Relaxed crystal structures

Cd4Ta3SbO14 (R-3m), relaxed in r2SCAN:
{"group": "R-3m", "cell": {"a": 7.346, "c": 17.902}, "sites": [["Sb", "3a", 0, 0, 0], ["Ta", "9d", 0.5, 0, 0.5], ["Cd", "3b", 0, 0, 0.5], ["Cd", "9e", 0.5, 0, 0], ["O", "6c", 0, 0, 0.3759], ["O", "18h", 0.8703, 0.1297, 0.0596], ["O", "18h", 0.1278, 0.8722, 0.1894]]}

CsLaTa2O7 (Pmc21), relaxed in r2SCAN:
{"group": "Pmc2_1", "cell": {"a": 11.403, "b": 5.514, "c": 5.496}, "sites": [["La", "2a", 0, 0.2621, 0.98], ["Cs", "2b", 0.5, 0.2562, -0.0137], ["Ta", "4c", 0.1999, 0.753, 0.9901], ["O", "2a", 0, 0.6973, -0.0027], ["O", "4c", 0.3549, 0.787, -0.0124], ["O", "4c", 0.1491, 1.0115, 0.2309], ["O", "4c", 0.1793, 0.5168, 0.2595]]}

CsLaTaNbO7 (Pc), relaxed in r2SCAN:
{"group": "Pc", "cell": {"a": 11.386, "b": 5.508, "c": 5.496, "beta": 90}, "sites": [["Cs", "2a", 0, 0.242, 0], ["La", "2a", 0.4946, 0.2401, 0.0101], ["Ta", "2a", 0.2936, 0.252, 0.4931], ["Nb", "2a", 0.6961, 0.2529, 0.4957], ["O", "2a", 0.138, 0.2891, 0.4981], ["O", "2a", 0.3102, 0.0301, 0.2087], ["O", "2a", 0.3441, 0.48, 0.7589], ["O", "2a", 0.4918, 0.1933, 0.4821], ["O", "2a", 0.6426, 0.4854, 0.755], ["O", "2a", 0.6756, 0.0225, 0.2176], ["O", "2a", 0.8495, 0.2907, 0.4977]]}

CsLaTaNbO7 (Cm), relaxed in r2SCAN:
{"group": "Cm", "cell": {"a": 7.808, "b": 7.779, "c": 11.362, "beta": 90.4}, "sites": [["Cs", "2a", 0, 0, 0], ["Cs", "2a", 0.489, 0, 0.9953], ["La", "2a", 0.0055, 0, 0.5018], ["La", "2a", 0.4834, 0, 0.5037], ["Ta", "4b", 0.2476, 0.2518, 0.7032], ["Nb", "4b", 0.2427, 0.2525, 0.3019], ["O", "2a", 0.2227, 0, 0.3134], ["O", "2a", 0.2731, 0, 0.6953], ["O", "2a", 0.7343, 0, 0.6477], ["O", "2a", 0.7519, 0, 0.3599], ["O", "4b", 0.2438, 0.2785, 0.1481], ["O", "4b", 0.2452, 0.206, 0.5053], ["O", "4b", 0.2452, 0.2774, 0.8591], ["O", "4b", 0.4916, 0.2365, 0.3413], ["O", "4b", 0.4984, 0.2683, 0.6669]]}

BaSrTa2O7 (Immm), relaxed in r2SCAN:
{"group": "Immm", "cell": {"a": 3.993, "b": 7.838, "c": 20.296}, "sites": [["Sr", "2b", 0, 0.5, 0.5], ["Sr", "2c", 0.5, 0.5, 0], ["Ba", "4j", 0.5, 0, 0.2378], ["Ta", "8l", 0, 0.248, 0.1028], ["O", "4g", 0, 0.2871, 0], ["O", "8l", 0, 0.2035, 0.1928], ["O", "4i", 0, 0, 0.0794], ["O", "4j", 0.5, 0, 0.6123], ["O", "8l", 0, 0.7464, 0.5924]]}

BaSrTaNbO7 (Cm), relaxed in r2SCAN:
{"group": "Im", "cell": {"a": 4.007, "b": 7.841, "c": 20.216, "beta": 89.91}, "sites": [["Sr", "2a", 0.5187, 0, 0.0005], ["Sr", "2a", 0.02, 0, 0.5], ["Ba", "2a", 0.5128, 0, 0.2375], ["Ba", "2a", 0.5176, 0, 0.7619], ["Ta", "4b", 0.0168, 0.2483, 0.1034], ["Nb", "4b", 0.0316, 0.2478, 0.8971], ["O", "4b", 0.0137, 0.2884, 0.0012], ["O", "4b", 0.0138, 0.2032, 0.194], ["O", "4b", 0.0161, 0.2019, 0.8077], ["O", "2a", 0.0154, 0, 0.0802], ["O", "2a", 0.0125, 0, 0.9215], ["O", "2a", 0.5144, 0, 0.6142], ["O", "2a", 0.5095, 0, 0.3875], ["O", "4b", 1.0147, 0.7461, 0.5936], ["O", "4b", 1.0133, 0.7462, 0.4081]]}
